Relaxed structures from a DFT study of an O vacancy near the interface of amorphous Al2O3 on amorphous In3GaZn2O8

They can include metastable forms and reference structures, such as a clean host or a free molecule. Learned potentials proposed many of the starting structures, and made any amorphous part.

A periodic cell (Al104Ga20In60O315Zn40, charge +1, net moment 1 μB), relaxed in HSE06:
539
Lattice="11 11 0 -11 11 0 0 0 26.1985" pbc="T T T"
O -3.452 9.479 0.243
O 7.541 9.462 0.236
O 0.34 10.068 0.201
O 0.333 21.059 0.201
In -2.762 3.527 0.401
In -2.739 14.53 0.39
O -5.468 7.195 0.603
O 5.536 7.178 0.607
In 2.59 14.749 0.647
In 2.588 3.748 0.656
Zn -4.062 11.24 0.792
Zn 6.935 11.22 0.798
Zn -7.384 11.336 0.769
Zn 3.602 11.332 0.761
O -1.741 5.161 1.026
Ga -5.253 5.314 1.037
O -1.756 16.177 1.025
Ga -5.256 16.296 1.046
In 3.47 7.463 1.091
O 1.318 7.715 1.131
In -1.609 9.093 1.073
O -4.994 14.204 1.142
O 6.003 14.19 1.122
In 3.464 18.464 1.091
O 1.311 18.708 1.135
In -1.618 20.082 1.074
O 3.873 5.219 1.417
In 0.111 6.013 1.414
O 3.877 16.221 1.408
In 0.107 17.003 1.414
Zn 0.055 2.42 1.607
Zn 0.07 13.413 1.606
O -1.816 2.256 1.711
O -7.728 9.67 1.742
O 3.276 9.669 1.744
O -1.801 13.257 1.701
Zn -9.666 9.712 1.945
Zn 1.338 9.705 1.948
O -7.691 13.031 1.918
O 3.306 13.028 1.912
O 1.058 3.967 2.274
O 1.057 14.978 2.266
O -1.53 7.49 2.399
O -5.134 11.128 2.422
O 5.864 11.126 2.425
O -1.543 18.488 2.404
O -2.131 10.494 2.58
O 8.856 10.492 2.573
O -10.134 11.793 2.564
O 0.874 11.793 2.567
O -4.461 5.67 2.744
Zn -2.521 5.723 2.72
Zn -2.533 16.726 2.725
In -5.633 13.127 2.766
In 5.372 13.127 2.759
O -4.473 16.665 2.756
O -7.089 7.256 3.147
O 3.913 7.258 3.151
Zn 4.123 5.16 3.418
Zn 4.121 16.16 3.414
Zn -2.122 2.697 3.546
Ga -0.658 11.085 3.493
Ga 10.329 11.085 3.483
Ga -8.65 12.533 3.468
Ga 2.36 12.53 3.474
Zn -2.118 13.697 3.532
O 0.576 6.494 3.608
In -6.741 9.432 3.574
O 0.261 9.436 3.638
In 4.254 9.429 3.585
O 0.564 17.493 3.612
O 0.246 20.434 3.629
O -1.559 4.483 4.025
O 7.163 12.949 3.957
O -3.833 12.952 3.951
O -1.562 15.483 4.02
Ga -0.791 7.728 4.108
In -3.74 10.69 4.141
Ga -0.806 18.727 4.112
O -4.868 8.925 4.193
O 6.13 8.923 4.198
In 7.252 10.69 4.153
O -6.271 14.491 4.182
O 4.736 14.495 4.168
In 0.648 4.429 4.31
Zn 2.321 7.087 4.301
O -7.487 11.329 4.287
O 3.511 11.324 4.298
In 0.645 15.424 4.306
Zn 2.31 18.087 4.283
O -0.972 1.451 4.622
In -4.569 6.895 4.575
In 6.419 6.895 4.583
O -0.964 12.463 4.617
O 2.67 5.252 4.838
O 2.666 16.255 4.835
O 1.766 2.566 4.88
O 1.767 13.568 4.881
O -2.46 7.131 4.994
O -2.47 18.123 4.999
O -8.072 8.688 5.221
O 2.944 8.678 5.245
Zn 1.19 9.476 5.392
Zn 1.169 20.479 5.377
O 8.785 10.149 5.614
O -2.202 10.159 5.604
In -4.692 13.881 5.609
In 6.297 13.874 5.614
O -4.15 4.987 5.682
O -4.152 15.985 5.684
O -0.167 8.091 5.893
O -0.184 19.094 5.896
Zn -6.676 11.509 6.029
O -4.659 11.489 5.985
O 6.337 11.482 6
In -2.046 4.97 6.055
Zn 4.321 11.493 6.05
In -2.05 15.968 6.05
In 3.106 3.858 6.216
In 3.094 14.871 6.227
O 0.101 4.852 6.287
O -5.827 6.938 6.264
O 5.178 6.939 6.287
O 0.098 15.837 6.284
Zn 1.14 1.574 6.505
In -1.871 12.035 6.476
In 9.127 12.026 6.487
Zn 1.151 12.572 6.512
O -6.478 13.383 6.619
O 4.5 13.384 6.606
O -2.905 2.935 6.757
In -2.126 8.394 6.826
O -2.9 13.932 6.76
In -2.151 19.383 6.837
O -9.853 10.64 6.868
O 1.177 10.641 6.881
Zn 0.365 6.568 7.067
In -7.138 8.234 7.092
In 3.884 8.238 7.138
Zn 0.351 17.558 7.055
Zn -5.165 5.453 7.304
Zn -5.149 16.454 7.318
O -0.421 2.02 7.478
O -0.415 12.985 7.492
O -1.675 6.409 7.642
O -6.68 10.279 7.599
O 4.313 10.272 7.618
O -1.676 17.396 7.643
O 2.115 2.791 7.744
O 2.105 13.804 7.755
O 1.76 18.742 7.846
O 1.775 7.75 7.876
O 7.175 8.727 8.018
O -3.836 8.763 7.961
In 6.437 10.736 8.005
In -4.566 10.763 7.984
O 4.151 4.694 8.08
O 4.152 15.696 8.085
Ga 0.921 9.457 8.232
Ga 0.886 20.437 8.2
O 8.351 11.544 8.418
O -2.659 11.552 8.413
In -7.01 13.515 8.699
In 3.988 13.513 8.695
O -0.831 9.13 8.791
In 7.759 13.755 8.848
O -0.85 20.117 8.804
O -4.205 4.832 8.934
O 5.94 12.694 8.921
In -3.234 13.756 8.859
O -4.198 15.787 8.927
O -5.066 12.67 8.963
In 0.338 2.962 9.1
In 0.333 13.964 9.101
O -6.659 7.997 9.176
O 4.371 8.006 9.242
Zn -2.381 16.561 9.25
Zn -2.373 5.575 9.256
O -1.592 3.815 9.715
O -1.579 14.813 9.728
Zn 2.226 7.502 9.83
In -4.495 8.066 9.787
O -9.195 9.622 9.8
O 1.82 9.63 9.847
In -7.081 10.083 9.781
Zn 2.228 18.486 9.793
In 6.544 8.13 9.916
In 3.954 10.081 9.854
In 4.768 5.21 10.035
O 3.281 12.046 10.006
O -7.752 12.051 10.001
In 4.803 16.194 10.052
O 6.064 10.168 10.211
In -1.739 11.08 10.188
In 9.228 11.056 10.22
O -0.148 1.266 10.34
Ga -0.898 8.044 10.34
O -4.977 10.064 10.282
Ga -0.892 19.023 10.341
O 1.764 3.707 10.385
O -2.549 7.186 10.406
O -0.126 12.283 10.353
O 1.764 14.693 10.4
O -2.531 18.143 10.447
O 0.471 6.89 10.624
Zn -9.509 11.394 10.646
O 0.481 17.872 10.59
Zn 1.524 11.421 10.687
O 4.599 14.245 10.702
O -6.43 14.259 10.716
Zn 5.93 12.628 10.92
O -3.048 12.676 10.915
O 7.941 12.665 10.901
Zn -5.056 12.78 10.974
O 3.155 17.29 11.031
O 3.158 6.299 11.052
O -5.065 6.545 11.162
O 5.963 6.47 11.154
O -1.191 9.515 11.513
Ga -8.068 13.739 11.547
O -1.238 20.455 11.549
Ga 2.983 13.769 11.569
In 1.373 5.294 11.822
In 1.353 16.251 11.772
In -1.844 2.982 11.883
O -7.343 9.488 11.936
O 3.733 9.524 12.016
In -1.822 13.937 11.965
Zn -3.211 6.453 12.185
Zn -3.148 17.355 12.185
In -6.645 7.46 12.3
In 4.451 7.465 12.283
O -8.916 12.239 12.339
O 2.088 12.331 12.329
O -0.183 3.948 12.432
Zn -5.402 10.259 12.368
O -0.271 15.063 12.515
O -3.083 4.574 12.621
O 6.255 8.518 12.667
Zn 5.543 10.314 12.738
O -5.652 12.1 12.654
O 5.349 12.201 12.702
O -3.142 15.504 12.689
O 2.816 4.059 12.827
O 2.911 15.119 12.819
O -4.971 8.504 12.917
O -1.008 1.386 13.308
Ga -1.101 9.005 13.307
O -0.963 12.415 13.35
Ga -1.053 19.895 13.329
O -2.392 7.684 13.492
Ga 0.797 1.497 13.6
In -8.475 9.777 13.604
Ga 0.855 12.499 13.644
O -2.257 18.474 13.627
O 0.725 19.525 13.632
O 0.603 8.428 13.738
In 2.459 9.479 13.656
O 0.934 16.744 13.859
O 0.822 5.711 13.951
O 3.396 7.553 13.996
O 3.199 18.548 14.021
Al -0.076 4.247 14.147
Ga 5.915 13.028 14.209
O -5.495 14.593 14.239
Al -0.024 15.342 14.232
Al -3.495 4.222 14.301
Ga -5.063 12.699 14.281
O 5.669 14.864 14.267
Al -3.797 15.093 14.257
Zn 3.733 4.276 14.415
Zn 3.813 15.367 14.413
In 7.115 8.486 14.543
O -3.307 13.386 14.489
O 7.716 13.416 14.466
Al 1.484 18.196 14.498
In -3.888 8.675 14.642
O 1.368 10.992 14.582
O -9.677 11.061 14.648
O 0.921 2.927 14.74
O 6.397 10.425 14.676
O 0.972 13.97 14.748
O 9.412 9.877 14.848
O -1.59 9.96 14.84
O -4.555 10.675 14.76
Al 0.712 7.112 14.923
O -1.581 4.513 15.025
In 9.145 12.07 15.216
In -1.832 12.108 15.266
O -1.354 15.641 15.35
O -3.741 5.708 15.362
O -3.826 16.516 15.379
O -7.91 9.445 15.668
O 3.074 9.385 15.72
O -0.83 7.275 15.843
Al 3.605 7.62 15.831
O 4.011 5.756 15.876
O 5.666 7.639 15.919
Al -7.325 7.702 15.937
O 5.289 12.552 15.943
O 4.047 16.825 15.892
Al -2.054 5.979 15.951
O -5.392 7.727 15.96
Al -2.217 17.09 16.028
O -5.751 12.537 16.065
O 1.887 6.877 16.183
O 1.894 17.917 16.171
O 2.991 3.526 16.286
Al -1.238 8.988 16.317
Al 1.846 10.545 16.275
Al -9.143 10.564 16.317
Al 6.176 11.04 16.292
O 3.064 14.562 16.268
Al -1.123 19.933 16.291
Al 5.692 5.813 16.43
Al -5.238 5.878 16.392
Al 1.198 2.655 16.5
Al -4.779 11.104 16.455
Al 1.251 13.678 16.521
O -2.733 19.034 16.538
O -2.937 8.519 16.634
O -0.628 2.079 16.673
Al 2.349 5.203 16.696
O -0.578 13.138 16.678
Al 2.394 16.243 16.707
O 7.871 11.329 16.803
O 0.298 9.739 16.927
O -3.08 11.415 16.881
O -8.957 12.184 16.934
O 2.084 12.171 16.874
O 0.632 4.325 17.039
Al -6.485 13.861 16.999
Al 4.572 13.87 16.958
O 0.324 20.742 16.959
O 0.735 15.367 17.056
Al -1.187 14.748 17.238
O 5.737 15.204 17.219
O -5.319 15.18 17.287
Al -1.233 3.591 17.399
O -5.493 9.844 17.441
O 5.553 9.785 17.358
O -2.127 5.168 17.526
Al 6.574 8.197 17.467
Al -4.461 8.282 17.519
O -2.143 16.283 17.626
O 3.837 7.745 17.826
O 8.025 13.881 17.811
O -2.94 13.958 17.768
O -7.182 7.805 17.87
O -4.393 6.438 17.966
O -4.437 17.399 17.977
Al -3.739 4.462 18.113
Al -3.753 15.479 18.129
O -8.401 10.291 18.214
O 2.615 10.274 18.193
Al 4.105 9.399 18.297
Al 7.924 12.226 18.338
O 2.526 5.329 18.443
Al -6.909 9.443 18.391
Al -3.051 12.333 18.38
O 4.223 13.049 18.452
O -6.841 13.081 18.514
O 2.575 16.359 18.455
Al 0.838 9.652 18.663
Al 2.551 12.157 18.709
Al 0.845 20.661 18.706
Al -8.482 12.179 18.762
O 1.461 13.618 18.787
O 1.406 2.618 18.851
Al 2.693 6.987 18.942
Al 2.703 18.003 18.988
Al 1.091 4.407 19.096
O 1.317 8.03 19.147
O 6.463 11.613 19.131
O -4.534 11.687 19.142
O -0.773 14.566 19.102
Al 1.108 15.419 19.053
O -0.831 3.523 19.188
O 6.869 8.555 19.2
O 1.337 19.052 19.2
O -4.195 8.565 19.271
O -0.85 9.143 19.266
O -0.843 20.135 19.277
O 0.022 5.79 19.438
O 9.331 11.915 19.368
O -1.657 11.966 19.396
O 0.058 16.817 19.435
O 0.803 11.255 19.519
Al -0.102 12.926 19.493
Al -0.127 1.896 19.57
O -10.205 11.252 19.578
Al -3.804 6.832 19.704
Al -3.788 17.82 19.709
O -3.517 4.781 19.863
Al -0.351 7.48 19.901
O -3.525 15.784 19.881
Al -1.558 16.081 19.895
Al -0.346 18.482 19.922
Al -1.581 5.079 19.951
O -2.089 6.847 20.02
Al -5.939 12.594 19.992
Al 5.082 12.572 19.964
O -2.079 17.846 20.044
O 4.535 9.383 20.094
O -6.481 9.407 20.157
Al -1.522 10.414 20.25
Al -4.631 10.041 20.295
Al 6.376 10.009 20.256
Al 9.479 10.391 20.269
O -7.669 11.915 20.439
O 3.35 11.915 20.391
O 3.413 6.816 20.538
O 3.441 17.825 20.57
O 1.812 4.364 20.914
O -5.073 6.427 20.895
O 5.911 6.434 20.871
O 1.833 15.363 20.895
O 7.96 10.242 21.046
O -5.101 13.881 20.983
O 5.912 13.864 20.969
O -3.033 10.268 21.051
O 0.451 12.946 21.239
O 0.42 1.942 21.302
Al -6.17 7.808 21.324
Al 4.805 7.804 21.279
Al -4.877 15.679 21.325
Al 6.12 15.666 21.334
Al 0.956 11.234 21.427
O -5.432 11.414 21.377
O 5.565 11.395 21.357
O 2.073 9.858 21.523
Al -7.226 10.513 21.502
Al 3.793 10.514 21.455
Al -10.055 11.232 21.496
O -1.178 4.674 21.627
Al 2.925 5.542 21.648
O 0.137 7.466 21.611
O -8.944 9.855 21.557
O -1.166 15.667 21.591
O 0.131 18.472 21.632
O -0.584 10.448 21.715
O 10.396 10.447 21.748
Al 2.936 16.535 21.652
O 6.151 8.828 21.921
O -4.837 8.845 21.965
Al 1.353 3.143 22.1
Al 1.363 14.138 22.07
O 4.34 4.616 22.213
O 4.349 15.6 22.217
Al -4.495 12.725 22.31
Al 6.504 12.698 22.305
Al 1.68 8.194 22.377
Al 1.679 19.192 22.395
Al 0.089 5.796 22.517
Al 0.092 16.786 22.495
O -7.389 8.326 22.589
O 3.609 8.3 22.569
Al -3.45 9.633 22.643
Al 7.526 9.61 22.632
O -2.838 13.336 22.689
O 8.158 13.324 22.693
O -3.837 4.879 22.84
O 1.865 6.348 22.803
O -3.833 15.888 22.828
O 1.868 17.343 22.798
Al -2.189 4.144 22.983
O 2.741 13.442 23.002
O -8.261 13.462 23.023
Al -2.176 15.155 22.962
O 0.61 4.09 23.34
O 3.967 10.942 23.267
O -7.031 10.964 23.294
O 0.619 15.078 23.318
Al -0.555 10.04 23.41
O 1 11.442 23.41
O -9.987 11.452 23.437
Al -0.594 21.006 23.433
O -2.033 8.945 23.451
O 6.994 11.102 23.535
Al -6.87 14.436 23.519
Al 4.129 14.411 23.512
O -2.065 19.917 23.455
O -3.989 11.123 23.553
O -1.226 5.925 23.744
O -5.43 13.418 23.689
O 5.568 13.394 23.683
O -1.228 16.904 23.725
O 0.725 8.837 23.849
Al -8.36 11.903 23.89
Al 2.632 11.875 23.856
O 0.711 19.833 23.861
O -6.018 6.478 24.066
O 4.971 6.451 24.087
Al -4.476 5.796 24.235
Al -6.891 7.938 24.217
Al 4.104 7.916 24.202
Al -4.484 16.774 24.234
Al -5.599 10.835 24.338
Al 5.389 10.812 24.324
Al -2.446 12.557 24.253
Al 8.558 12.556 24.26
Al -1.788 7.422 24.395
Al -1.795 18.393 24.395
O -1.668 3.381 24.603
O 9.816 11.336 24.557
O -1.175 11.351 24.551
O -1.657 14.383 24.594
O -3.481 7.16 24.822
O -5.654 9.134 24.817
O 5.352 9.108 24.792
O -3.484 18.125 24.832
Al 0.067 3.838 24.972
Al 0.079 14.834 24.953
Al 0.522 0.595 25.349
O 2.786 8.056 25.343
Al 0.524 11.6 25.348
O -7.002 14.4 25.303
O 4.001 14.387 25.296
O 2.779 19.055 25.346
O 2.342 11.603 25.531
O -4.409 4.668 25.596
Al 0.986 8.419 25.611
O -8.662 11.62 25.559
O -3.543 12.811 25.638
O 7.45 12.798 25.635
Al -5.318 13.604 25.587
Al 5.669 13.564 25.583
O -4.424 15.629 25.582
Al 0.977 19.41 25.619
O 0.433 2.313 25.849
O -0.772 7.793 25.779
Al -4.492 8.238 25.812
Al 6.505 8.217 25.806
O -5.815 11.781 25.828
O 5.178 11.753 25.819
O 0.455 13.318 25.846
O -0.781 18.779 25.777
O 1.018 4.925 25.982
O 1.017 15.927 25.971
